Relaxed surfaces of ScTi3SbSn7O16 (P1)

Miller indices refer to the conventional cell with roughly a = 8.6 Å, b = 8.6 Å, c = 6.0 Å, alpha = 90.0°, beta = 90.0°, gamma = 90.0°. A slab's termination, or an adsorbate's site, needn't be the most stable one. Unless it was free, the lattice is the bulk crystal's, which may come from another functional.

A (100) slab (32 O, 2 Sb, 2 Sc, 14 Sn and 6 Ti atoms), relaxed in r2SCAN with the first 30 atoms held:
56
Lattice="6.0016 0 0 -0.0004 8.6515 0 0 0 33.2566" pbc="T T F"
O 4.515 5.789 11.796
O 1.446 5.852 11.824
O 1.471 1.397 13.15
O 4.488 1.372 13.137
Sn 5.957 2.871 13.293
Sn 2.982 5.651 13.261
O 2.969 7.811 13.529
O 5.969 7.606 13.624
Ti 1.525 0.003 14.534
Ti 4.481 0.011 14.541
O 5.967 0.954 15.362
O 2.983 0.826 15.512
Sn 5.967 5.752 15.822
Sn 2.976 3.03 15.885
O 1.474 7.24 15.898
O 4.476 7.233 15.877
O 1.468 2.828 17.284
O 4.484 2.899 17.37
Sn 2.999 7.294 17.371
Sn 5.987 1.411 17.531
O 3.064 5.171 17.692
O 5.884 5.435 17.958
Sc 1.474 4.312 18.744
Ti 4.473 4.272 18.729
O 5.892 3.264 19.614
O 3.068 3.517 19.847
Sn 2.972 1.363 20.107
Sb 5.948 7.125 20.075
O 4.501 5.786 20.232
O 1.431 5.848 20.259
Sn 3.037 3.713 7.584
O 1.508 2.98 8.762
O 4.546 3.029 8.872
O 3.102 5.129 9.208
Sn 0.036 1.686 9.376
O 5.9 5.521 9.749
Ti 4.499 4.448 10.234
Sc 1.512 4.405 10.302
O 5.98 3.103 11.095
O 3.091 3.555 11.444
Sb 5.965 7.098 11.537
Sn 2.991 1.443 11.655
O 4.476 1.424 21.567
O 1.447 1.455 21.565
Sn 5.933 2.944 21.713
Sn 2.969 5.722 21.695
O 2.955 7.857 21.956
O 5.944 7.479 22.15
Ti 1.493 0.167 22.972
Ti 4.462 0.154 22.992
O 5.965 0.964 23.681
Sn 5.963 6.029 23.935
O 2.963 0.833 24.004
O 1.464 7.364 24.388
O 4.453 7.357 24.402
Sn 2.952 8.045 25.647

A (010) slab (32 O, 2 Sb, 2 Sc, 14 Sn and 6 Ti atoms), relaxed in r2SCAN with the first 30 atoms held:
56
Lattice="6.0016 0 0 -0.0142 8.4355 0 0 0 33.6607" pbc="T T F"
Sb 5.977 1.325 11.845
O 1.461 1.509 13.121
O 4.53 1.481 13.184
Sn 5.982 5.507 13.219
Sn 2.997 2.946 13.322
O 5.899 7.644 13.535
O 3.079 7.377 13.8
Sc 1.489 8.43 14.658
Ti 4.488 8.415 14.698
O 3.097 1.098 15.453
O 5.922 0.865 15.706
Sn 2.991 5.572 15.941
Sn 5.972 2.979 16.102
O 1.483 6.97 16.142
O 4.498 7.057 16.072
Sn 3.001 1.358 17.606
O 1.486 2.837 17.575
O 4.503 2.824 17.601
Sn 0 7.218 17.559
O 5.982 5.05 18.017
O 2.998 5.2 18.145
Ti 1.54 4.222 18.968
Ti 4.496 4.229 18.961
O 2.985 3.217 19.813
O 5.984 3.313 20.017
Sn 3.015 7.06 20.328
O 1.489 5.587 20.383
O 4.491 5.565 20.39
Sb 5.977 1.329 20.496
Sn 5.983 5.511 21.871
Sn 0.006 3.678 7.61
O 1.48 2.929 8.843
O 4.506 2.938 8.822
Sn 2.996 1.618 9.297
O 0.001 5.016 9.322
O 2.994 5.208 9.594
Ti 1.528 4.349 10.3
Ti 4.475 4.333 10.287
O 3.001 3.072 11.033
O 5.978 3.298 11.349
O 4.493 5.585 11.735
Sn 3.022 7.096 11.697
O 1.506 5.599 11.75
O 1.442 1.547 21.745
O 4.524 1.486 21.771
Sn 3 2.901 22.126
O 5.884 7.657 22.129
O 2.998 7.205 22.521
Sc 1.473 0.082 23.28
Ti 4.482 0.129 23.35
O 3.082 1.201 23.795
Sn 2.937 5.829 24.331
O 5.884 0.845 24.352
O 4.436 7.194 24.748
O 1.457 7.152 24.862
Sn 5.936 7.928 26.02

A (110) slab (32 O, 2 Sb, 2 Sc, 14 Sn and 6 Ti atoms), relaxed in r2SCAN with the first 16 atoms held:
56
Lattice="6.0016 0 0 -0.0146 12.0806 0 0 0 26.9237" pbc="T T F"
Sn 2.983 5.796 11.638
Sn 5.987 11.936 11.613
O 5.907 2.636 11.811
O 3.082 2.979 11.801
O 1.474 8.775 12.416
O 4.476 8.755 12.406
Sn 5.968 7.656 13.4
Sn 3 9.842 13.433
Sn 2.986 1.619 13.491
Sn 5.957 3.828 13.602
O 4.488 2.646 14.537
O 1.472 2.673 14.529
O 3.065 8.546 15.145
O 5.885 8.922 15.151
Sn 2.977 5.752 15.347
Sb 5.948 11.609 15.487
Sn 2.965 7.528 7.96
Sn 5.971 10.203 8.007
O 1.466 8.839 8.48
O 4.481 8.835 8.464
Sn 3.017 0.222 9.142
O 3.092 2.444 9.196
O 5.888 3.289 9.2
Sb 5.947 5.352 9.313
O 2.991 7.486 10.185
O 5.985 10.139 10.234
O 1.448 0.68 10.409
O 4.566 0.78 10.443
Ti 4.46 2.747 10.428
Sc 1.484 2.767 10.434
O 1.488 4.944 10.453
O 4.441 4.881 10.487
O 5.922 7.488 10.519
Ti 4.591 8.72 10.485
Ti 1.601 8.92 10.501
O 2.962 10.066 10.583
O 2.945 1.371 16.352
Ti 1.6 2.56 16.445
O 5.948 3.85 16.404
Ti 4.561 2.719 16.463
O 1.493 6.571 16.505
O 4.401 6.674 16.532
Sc 1.479 8.66 16.52
O 1.403 10.837 16.526
Ti 4.475 8.636 16.583
O 4.553 10.785 16.552
O 5.984 1.226 16.716
O 3.002 3.955 16.758
O 3.071 9.117 17.746
Sn 5.966 6.119 17.817
O 5.884 8.331 17.771
Sn 2.979 11.275 17.853
O 1.466 2.593 18.456
O 4.476 2.572 18.471
Sn 5.983 1.253 18.981
Sn 2.975 3.92 18.989

A (1-10) slab (32 O, 2 Sb, 2 Sc, 14 Sn and 6 Ti atoms), relaxed in r2SCAN with the first 16 atoms held:
56
Lattice="6.0016 0 0 0.0138 12.086 0 0 0 26.9262" pbc="T T F"
Sn 3.028 6.195 11.49
Sn 5.985 12.07 11.521
O 3.011 9.057 11.683
O 5.995 9.253 11.665
O 1.46 3.144 12.549
O 4.529 3.118 12.486
Sb 5.976 4.186 13.309
Sn 2.996 1.997 13.438
Sn 0.013 8.067 13.537
Sn 3.004 10.374 13.488
O 1.496 9.254 14.349
O 4.512 9.244 14.46
O 5.983 3.144 15.063
O 2.984 3.357 15.138
Sn 5.981 0.282 15.343
Sn 3 6.234 15.348
Sn 0.013 1.74 7.882
Sn 2.995 4.451 7.886
O 1.503 3.097 8.33
O 4.506 3.097 8.433
Sn 0.012 6.583 9.132
O 0.014 8.841 9.154
O 3 9.391 9.173
Sn 3.014 12.015 9.286
O 5.941 1.697 10.107
O 3.066 4.484 10.108
Ti 1.534 9.161 10.31
Ti 4.49 9.154 10.304
Sc 1.506 3.095 10.427
Ti 4.526 3.118 10.376
O 1.552 7.145 10.405
O 4.461 7.157 10.377
O 4.545 11.148 10.378
O 1.48 11.167 10.414
O 3.106 1.788 10.648
O 5.887 4.359 10.663
Ti 4.502 9.234 16.347
O 1.529 5.266 16.449
O 4.459 5.251 16.431
O 5.9 8.016 16.414
Sc 1.52 9.289 16.377
O 3.112 10.619 16.374
O 1.458 1.246 16.459
O 4.527 1.263 16.454
Ti 1.527 3.254 16.514
Ti 4.454 3.257 16.512
O 3.082 7.954 16.833
O 5.942 10.677 16.881
Sn 3.007 0.419 17.579
O 5.99 3.532 17.621
O 2.988 3.056 17.656
Sn 5.982 5.867 17.685
O 1.474 9.314 18.627
O 4.518 9.31 18.613
Sb 5.986 10.544 18.91
Sn 3.012 7.927 19.023

A (111) slab (48 O, 3 Sb, 3 Sc, 21 Sn and 9 Ti atoms), relaxed in r2SCAN with the first 33 atoms held:
84
Lattice="10.3609 0 0 3.4877 9.9348 0 0 0 28.8114" pbc="T T F"
O 7.759 3.748 11.915
Sn 11.371 6.087 11.957
O 9.366 1.724 12.107
Sn 9.319 9.323 12.088
O 10.557 4.166 12.333
Sn 7.534 5.7 12.851
O 5.972 8.044 13.035
Ti 7.706 2.112 13.08
O 5.452 5.385 13.129
O 2.798 5.786 13.133
Ti 4.246 7.143 13.095
O 3.133 8.723 13.091
Sb 4.484 3.684 13.418
O 4.835 0.105 13.816
O 7.511 0.461 14.084
Sn 10.871 3.088 14.132
O 6.096 2.698 14.191
Sn 6.24 9.883 14.157
O 8.797 2.977 14.454
O 4.142 7.2 15.044
Sn 12.753 9.371 14.969
Ti 5.931 0.902 15.239
O 3.772 4.148 15.191
Sc 2.514 5.902 15.211
O 11.69 7.614 15.199
O 11.095 4.819 15.385
Sn 9.676 7.234 15.462
O 6.561 8.859 15.96
O 4.275 1.346 16.17
Sn 7.886 3.685 16.212
Sn 5.834 6.921 16.343
O 9.369 9.257 16.362
O 7.072 1.764 16.588
O 10.467 4.089 7.462
Sn 9.913 2.111 7.958
O 8.059 7.966 8.428
O 3.174 0.957 8.685
O 6.116 0.573 8.936
Sb 7.315 6.241 8.925
O 5.503 7.087 9.039
Ti 8.011 9.734 8.965
Ti 11.021 4.609 9.071
O 8.495 2.494 9.506
O 11.077 2.843 9.749
Sn 6.388 2.403 9.836
O 1.993 5.67 9.849
Sn 4.148 5.598 9.9
O 9.596 5.036 10.053
Sn 2.512 1.669 10.539
O 1.284 0.01 10.801
O 7.595 9.542 10.8
O 7.249 6.552 10.909
Sc 5.909 8.216 10.891
Ti 9.361 3.334 11.036
O 4.118 7.199 11.21
Sn 13.112 9.609 11.191
O 6.55 1.368 11.696
Sn 4.058 3.267 17.104
O 1.95 3.082 17.344
O 2.45 5.731 17.285
O 9.678 3.291 17.424
Ti 11.177 4.794 17.383
O 9.939 6.305 17.368
Ti 7.692 9.577 17.36
Sb 0.982 1.384 17.636
O 4.667 7.711 17.846
O 2.739 0.688 18.292
Sn 13.02 7.723 18.36
O 7.287 8.097 18.391
Sn 7.295 0.866 18.506
O 5.251 0.514 18.822
O 10.924 4.818 19.24
O 7.499 2.737 19.417
Sc 9.466 3.352 19.423
Sn 9.697 6.613 19.499
Ti 5.71 7.889 19.486
O 10.733 1.626 19.551
Sn 3.739 1.178 20.116
O 5.958 6.266 20.05
O 3.823 8.331 20.096
O 8.532 5.022 20.22
Sn 6.644 4.379 20.703
O 6.116 9.402 20.698
Sn 0.627 0.103 21.177

A (01-1) slab (48 O, 3 Sb, 3 Sc, 21 Sn and 9 Ti atoms), relaxed in r2SCAN with the first 28 atoms held:
84
Lattice="8.4355 0 0 -0.0062 10.5296 0 0 0 28.8872" pbc="T T F"
O 7.041 0.183 12.382
O 5.566 5.429 12.381
O 5.032 2.625 12.489
O 7.358 8.037 12.511
Sn 2.927 7.593 12.71
Sn 7.2 2.262 12.769
Ti 4.201 4.295 13.227
Ti 8.394 9.579 13.158
Sn 2.961 1.043 13.57
Sn 7.037 6.255 13.668
O 0.847 0.687 13.751
O 3.194 5.811 13.932
O 2.817 3.118 13.975
O 1.46 8.352 14.046
O 6.95 1.943 14.795
O 5.54 7.146 14.844
O 5.177 4.45 14.896
O 7.62 9.427 14.98
Sn 1.336 4.006 15.2
Sn 5.483 9.213 15.225
Sc 8.41 0.728 15.648
Ti 4.204 5.974 15.661
Sb 1.301 8.077 15.998
Sn 5.549 2.636 16.147
O 3.285 7.689 16.279
O 2.798 4.859 16.439
O 1.074 2.291 16.506
O 1.483 9.972 16.491
O 5.13 2.013 7.467
O 7.511 4.557 7.599
O 6.901 7.25 7.553
Sn 7.115 9.316 7.732
Sn 3.379 4.035 8.009
O 5.072 9.723 7.984
Sn 2.747 8.263 8.109
Ti 8.038 6.122 8.276
Ti 4.314 0.745 8.453
Sn 6.829 2.84 8.521
O 0.893 7.632 8.777
O 2.611 10.181 8.867
O 1.75 4.958 9.079
O 3.042 2.323 9.156
O 5.183 3.918 9.598
O 7.163 9.175 9.837
O 5.183 1.074 10.101
O 7.451 6.049 10.067
Sn 1.248 0.624 10.203
Sn 5.328 5.919 10.345
Sc 0.05 7.866 10.685
Ti 4.088 2.526 10.781
Sb 1.342 4.659 10.962
Sn 5.659 9.679 11.16
O 3.278 4.271 11.43
O 2.76 1.412 11.527
O 1.491 6.541 11.553
O 1.084 9.414 11.574
O 7.021 3.654 17.289
O 5.615 8.884 17.304
O 7.3 0.942 17.43
O 5.079 6.062 17.375
Sn 2.771 0.628 17.655
Sn 7.229 5.668 17.899
Ti 8.28 2.449 18.127
Ti 4.317 7.716 18.075
Sn 2.944 4.372 18.495
O 0.856 4.119 18.722
O 3.2 9.212 18.731
Sn 7.084 9.672 18.67
O 1.209 1.183 18.975
O 3.139 6.401 19.149
O 5.299 7.925 19.696
O 7.436 2.433 19.836
O 6.731 5.275 19.902
O 5.685 0.07 20.007
Sn 1.533 7.413 20.339
Ti 4.012 9.508 20.376
Sn 5.505 2.063 20.475
Sc 0.165 4.223 20.658
O 3.192 0.59 20.812
Sn 5.045 6.142 20.804
Sb 1.232 0.938 20.975
O 1.169 5.709 21.28
O 3.217 8.316 21.403
O 1.282 2.772 21.458

A (101) slab (48 O, 3 Sb, 3 Sc, 21 Sn and 9 Ti atoms), relaxed in r2SCAN with the first 28 atoms held:
84
Lattice="8.6515 0 0 -0.0035 10.3609 0 0 0 28.7683" pbc="T T F"
O 7.251 2.043 12.336
O 5.746 7.232 12.353
O 7.69 9.729 12.395
O 5.128 4.394 12.638
Sn 7.281 4.126 12.711
Sn 2.893 9.355 12.662
Ti 4.372 6.119 13.133
Ti 8.645 0.948 13.183
Sn 2.997 2.83 13.631
Sn 7.233 7.974 13.67
O 0.837 2.605 13.776
O 3.209 7.567 13.835
O 1.404 10.168 13.934
O 2.859 4.913 14.028
O 5.816 9.036 14.734
O 7.276 3.806 14.785
O 5.381 6.224 14.803
O 7.822 0.998 14.939
Sb 1.52 5.88 15.116
Sn 5.618 0.69 15.15
Ti 8.637 2.658 15.595
Sc 4.332 7.851 15.587
Sn 1.351 9.855 16.032
Sn 5.777 4.531 16.071
O 1.042 4.268 16.274
O 3.474 9.631 16.271
O 1.415 1.568 16.366
O 2.796 6.593 16.432
O 7.618 9.06 7.346
O 5.575 3.685 7.527
Sn 7.422 0.711 7.717
Sn 1.919 5.051 7.675
O 7.54 6.368 7.696
O 5.31 0.876 7.901
Ti 8.391 7.793 8.311
Ti 4.626 2.467 8.413
Sn 3.011 9.687 8.444
Sn 7.151 4.554 8.581
O 1.499 6.707 8.81
O 3.103 3.953 8.969
O 2.934 1.28 9.135
O 1.041 9.446 9.061
O 7.459 0.393 9.846
O 5.803 5.526 9.857
O 5.411 2.698 10.05
O 7.71 7.945 10.07
Sb 1.577 2.318 10.194
Sn 5.55 7.533 10.267
Sc 4.307 4.371 10.703
Ti 0.076 9.57 10.679
Sn 1.382 6.366 10.996
Sn 5.908 0.9 11.186
O 1.099 0.764 11.444
O 3.479 6.143 11.375
O 2.805 3.07 11.537
O 1.413 8.366 11.539
O 7.235 5.611 17.157
O 5.739 0.389 17.274
O 7.615 2.844 17.259
O 5.119 7.898 17.547
Sn 2.78 2.596 17.59
Sn 7.258 7.629 17.744
Ti 4.345 9.654 17.98
Ti 8.484 4.387 18.121
Sn 3.011 6.35 18.491
O 3.212 0.733 18.662
Sn 7.158 1.19 18.672
O 0.904 6.06 18.663
O 1.248 3.235 18.87
O 2.878 8.402 18.89
O 7.7 4.556 19.689
O 5.296 9.72 19.746
O 5.698 2.19 19.804
O 7.072 7.228 19.875
Sb 1.509 9.353 20.056
Ti 0.158 6.161 20.392
Sc 4.058 0.961 20.458
Sn 5.048 4.003 20.464
Sn 5.361 7.923 20.746
O 3.349 2.845 20.906
O 1.037 7.674 20.943
Sn 1.205 2.985 20.992
O 2.817 10.037 21.304
O 1.06 5.007 21.385

A (10-1) slab (48 O, 3 Sb, 3 Sc, 21 Sn and 9 Ti atoms), relaxed in r2SCAN with the first 28 atoms held:
84
Lattice="8.6515 0 0 -0.004 10.3444 0 0 0 28.8152" pbc="T T F"
O 2.855 3.045 12.344
O 1.4 8.331 12.384
O 1.038 0.713 12.471
O 3.47 5.948 12.643
Sn 5.773 0.99 12.654
Sn 1.346 6.247 12.775
Ti 4.368 4.287 13.191
Ti 8.637 9.414 13.215
Sb 1.516 2.335 13.614
Sn 5.61 7.472 13.616
O 5.377 2.744 13.837
O 7.814 7.772 13.838
O 7.247 0.229 13.973
O 5.742 5.389 13.986
O 2.792 1.325 14.719
O 3.205 4.098 14.788
O 1.407 6.611 14.844
O 0.829 9.397 14.975
Sn 7.229 4.388 15.119
Sn 2.99 9.609 15.141
Sc 4.328 2.536 15.631
Ti 8.629 7.697 15.622
Sn 7.277 0.558 16.063
Sn 2.888 5.792 16.093
O 5.124 0.715 16.292
O 7.686 6.167 16.358
O 7.268 8.838 16.44
O 5.812 3.731 16.471
O 0.965 1.4 7.372
O 3.062 6.549 7.525
O 1.106 4.118 7.727
Sn 5.74 4.722 7.7
O 3.255 9.408 7.835
Sn 1.145 9.712 7.783
Sn 5.684 0.559 8.353
Ti 0.206 2.648 8.362
Ti 4.02 7.903 8.416
Sb 1.616 5.779 8.639
O 7.104 3.656 8.815
O 5.432 6.281 8.947
O 5.693 8.955 8.942
O 7.601 0.923 9.086
O 2.891 4.794 9.807
O 1.254 10.06 9.881
O 3.207 7.66 10.023
O 0.926 2.498 10.059
Sn 7.175 7.881 10.118
Sn 3.096 2.755 10.283
Ti 8.52 0.783 10.716
Sc 4.361 6.033 10.776
Sn 7.243 4.051 11.031
Sn 2.752 9.453 11.244
O 5.119 4.187 11.364
O 5.825 7.235 11.546
O 7.639 9.646 11.472
O 7.281 2.046 11.584
O 1.44 4.78 17.207
O 2.861 9.885 17.242
O 1.11 7.584 17.315
O 3.463 2.442 17.526
Sn 5.902 7.754 17.632
Sn 1.358 2.755 17.81
Ti 4.4 0.783 18.065
Ti 0.16 5.979 18.195
Sn 5.658 3.985 18.508
Sb 1.578 9.128 18.563
O 7.76 4.332 18.695
O 5.388 9.593 18.67
O 5.713 1.92 18.879
O 7.44 7.184 18.929
O 3.261 0.598 19.708
O 0.987 5.859 19.731
O 2.895 8.128 19.656
O 1.592 3.158 19.916
Sn 7.205 0.882 20.186
Sn 3.534 6.27 20.366
Ti 8.464 4.177 20.47
Sc 4.549 9.376 20.492
Sn 3.26 2.359 20.8
O 5.203 7.454 20.856
O 7.606 2.734 20.994
Sn 7.363 7.393 21.064
O 5.676 0.276 21.374
O 7.582 5.391 21.425
